Relaxed structures from a DFT study of the asymmetric 107° grain boundary (3 1 -7)/(-1 -5 7) in C54 TiSi2

They can include metastable forms and reference structures, such as a clean host or a free molecule. Learned potentials proposed many of the starting structures, and made any amorphous part.

A form of the boundary (136 Si and 68 Ti atoms), relaxed in r2SCAN:
204
Lattice="7.6103 0 -0.0029 2.3854 11.4693 -0.0055 -2.0322 0.6926 33.0311" pbc="T T T"
Ti 7.642 3.713 0.095
Si 8.451 10.06 0.253
Si 6.133 6.042 0.436
Si 4.609 0.823 0.5
Ti 3.083 3.134 0.817
Si 4.689 8.278 0.784
Ti 3.165 10.576 1.083
Si 1.58 5.451 1.151
Si 6.903 1.418 1.429
Si 7.74 7.676 1.508
Si 5.416 3.657 1.661
Ti 6.232 10.006 1.829
Si 2.325 0.854 2.047
Ti 3.909 5.974 2.052
Si 0.874 3.082 2.41
Si 2.406 8.308 2.398
Ti 6.949 5.383 2.74
Si 8.573 10.545 2.74
Ti 4.671 1.347 2.983
Si 5.46 7.711 3.097
Si 3.153 3.684 3.302
Si 4.019 9.966 3.418
Si 1.663 5.906 3.613
Ti 0.078 0.838 3.835
Si 6.164 3.165 3.981
Ti 7.795 8.211 4.012
Si 6.316 10.499 4.342
Si 2.556 1.2 4.41
Si 4.739 5.302 4.381
Ti 3.2 7.61 4.742
Ti 0.945 3.618 4.876
Si 1.833 9.873 4.999
Si 6.965 5.894 5.222
Si 5.305 0.765 5.417
Ti 4.016 3.007 5.616
Si 5.543 8.203 5.562
Si 2.438 5.269 5.938
Ti 4.161 10.557 5.934
Si 6.668 2.725 6.276
Si 1.532 1.702 6.412
Si 8.575 7.501 6.371
Ti 7.171 9.845 6.739
Ti 4.634 5.981 6.86
Si 9.468 11.374 6.853
Si 3.295 8.328 7.172
Si 3.643 0.747 7.364
Ti 7.712 5.095 7.512
Si 6.475 7.498 7.724
Ti 2.647 3.507 7.962
Si 5.458 3.937 8.035
Si 2.33 6.142 8.242
Si 4.819 9.874 8.315
Si 1.341 8.982 8.638
Ti 1.158 0.729 8.728
Ti 8.087 11.363 9.047
Si 0.459 3.193 9.148
Si 4.614 2.147 9.201
Si 4.21 5.338 9.612
Si 7.338 6.369 9.654
Ti 3.561 7.843 9.752
Ti 6.618 8.844 9.837
Si 5.716 11.31 10.094
Si 2.703 10.371 10.228
Si 2.589 2.521 10.391
Si 7.128 1.538 10.566
Ti 1.806 5.113 10.556
Ti 6.406 4.237 10.803
Si 1.195 7.778 10.905
Si 5.594 6.866 11.163
Si 8.074 10.424 11.394
Ti 4.819 1.526 11.643
Si 4.952 9.507 11.598
Si 4.056 4.111 11.835
Ti 1.766 0.645 11.885
Si 0.985 3.26 12.154
Si 3.352 6.826 12.214
Si 7.925 5.927 12.495
Ti 2.626 9.418 12.589
Ti 7.174 8.511 12.811
Si -0.534 0.563 12.907
Si 6.388 11.125 13.136
Si 6.339 3.24 13.189
Si 3.286 2.335 13.488
Ti 5.57 5.821 13.491
Ti 2.523 4.934 13.732
Si 4.826 8.416 13.835
Si 1.763 7.53 14.053
Si 4.113 11.096 14.208
Si 8.66 10.199 14.439
Ti 0.952 2.241 14.487
Ti 5.507 1.35 14.717
Si 0.187 4.838 14.759
Si 4.739 3.951 15.004
Si 7.095 7.505 15.143
Si 4.033 6.599 15.373
Ti 6.327 10.103 15.454
Si 3.182 1.25 15.741
Ti 3.264 9.209 15.682
Si 0.116 0.361 15.985
Si 2.468 3.929 16.087
Si 7.017 3.032 16.334
Ti 1.701 6.522 16.398
Ti 6.262 5.64 16.625
Si 0.947 9.13 16.689
Si 5.496 8.233 16.935
Si 7.847 11.801 17.037
Ti 4.699 2.953 17.341
Si 4.782 10.912 17.282
Ti 1.636 2.059 17.569
Si 3.931 5.563 17.65
Si 0.868 4.657 17.879
Si 3.225 8.21 18.019
Si 7.777 7.324 18.263
Ti 2.457 10.812 18.306
Ti 7.011 9.921 18.535
Si -0.697 1.962 18.584
Si 3.85 1.065 18.814
Si 6.2 4.632 18.969
Si 3.137 3.746 19.188
Ti 5.441 7.227 19.29
Ti 2.394 6.341 19.531
Si 4.677 9.827 19.535
Si 1.625 8.922 19.833
Si 1.575 1.037 19.887
Si 8.497 11.599 20.116
Ti 0.789 3.651 20.212
Ti 5.338 2.744 20.433
Si 0.039 6.235 20.527
Si 4.612 5.336 20.808
Si 6.978 8.902 20.868
Ti 6.198 11.517 21.138
Si 3.907 8.051 21.188
Si 3.012 2.655 21.425
Ti 3.144 10.635 21.38
Si -0.111 1.738 21.629
Si 2.369 5.296 21.86
Si 6.769 4.384 22.117
Ti 1.558 7.925 22.22
Ti 6.157 7.048 22.466
Si 0.835 10.624 22.456
Si 5.375 9.641 22.632
Si 5.261 1.791 22.795
Si 2.247 0.852 22.929
Ti 1.345 3.318 23.186
Ti 4.402 4.319 23.271
Si 0.626 5.793 23.368
Si 3.754 6.824 23.411
Si 3.35 10.015 23.822
Si 7.505 8.969 23.875
Ti -0.123 0.799 23.975
Ti 6.806 11.432 24.294
Si 6.622 3.18 24.384
Si 3.145 2.288 24.708
Si 5.633 6.02 24.781
Si 2.505 8.225 24.988
Ti 5.317 8.655 25.061
Si 1.489 4.664 25.299
Ti 0.252 7.067 25.511
Si 4.321 11.415 25.659
Si 4.668 3.834 25.851
Si -1.504 0.788 26.169
Ti 3.329 6.181 26.163
Ti 0.792 2.317 26.284
Si 6.431 10.459 26.61
Si -0.612 4.661 26.652
Si 1.295 9.437 26.747
Ti 3.803 1.605 27.088
Si 5.525 6.893 27.085
Ti 3.948 9.155 27.407
Si 2.421 3.959 27.461
Si 2.658 11.397 27.606
Si 0.999 6.267 27.801
Si 6.131 2.289 28.024
Ti 7.019 8.544 28.147
Ti 4.763 4.552 28.281
Si 3.224 6.86 28.642
Si 5.407 10.962 28.613
Si 1.648 1.663 28.68
Ti 0.168 3.951 29.011
Si 1.8 8.997 29.041
Ti 7.885 11.324 29.188
Si 6.3 6.256 29.409
Si 3.944 2.196 29.604
Si 4.81 8.478 29.721
Si 2.504 4.451 29.926
Ti 3.292 10.815 30.039
Si -0.609 1.617 30.283
Ti 1.015 6.779 30.283
Si 5.558 3.854 30.625
Si 7.09 9.08 30.612
Ti 4.055 6.188 30.971
Si 5.638 11.308 30.975
Ti 1.732 2.156 31.193
Si 2.548 8.505 31.361
Si 0.224 4.486 31.515
Si 1.061 10.744 31.593
Ti 4.798 1.586 31.94
Si 6.384 6.711 31.871
Si 3.275 3.884 32.239
Ti 4.88 9.028 32.206
Si 3.354 11.339 32.522
Si 1.831 6.12 32.586
Si -0.487 2.102 32.77
Ti 0.321 8.448 32.927
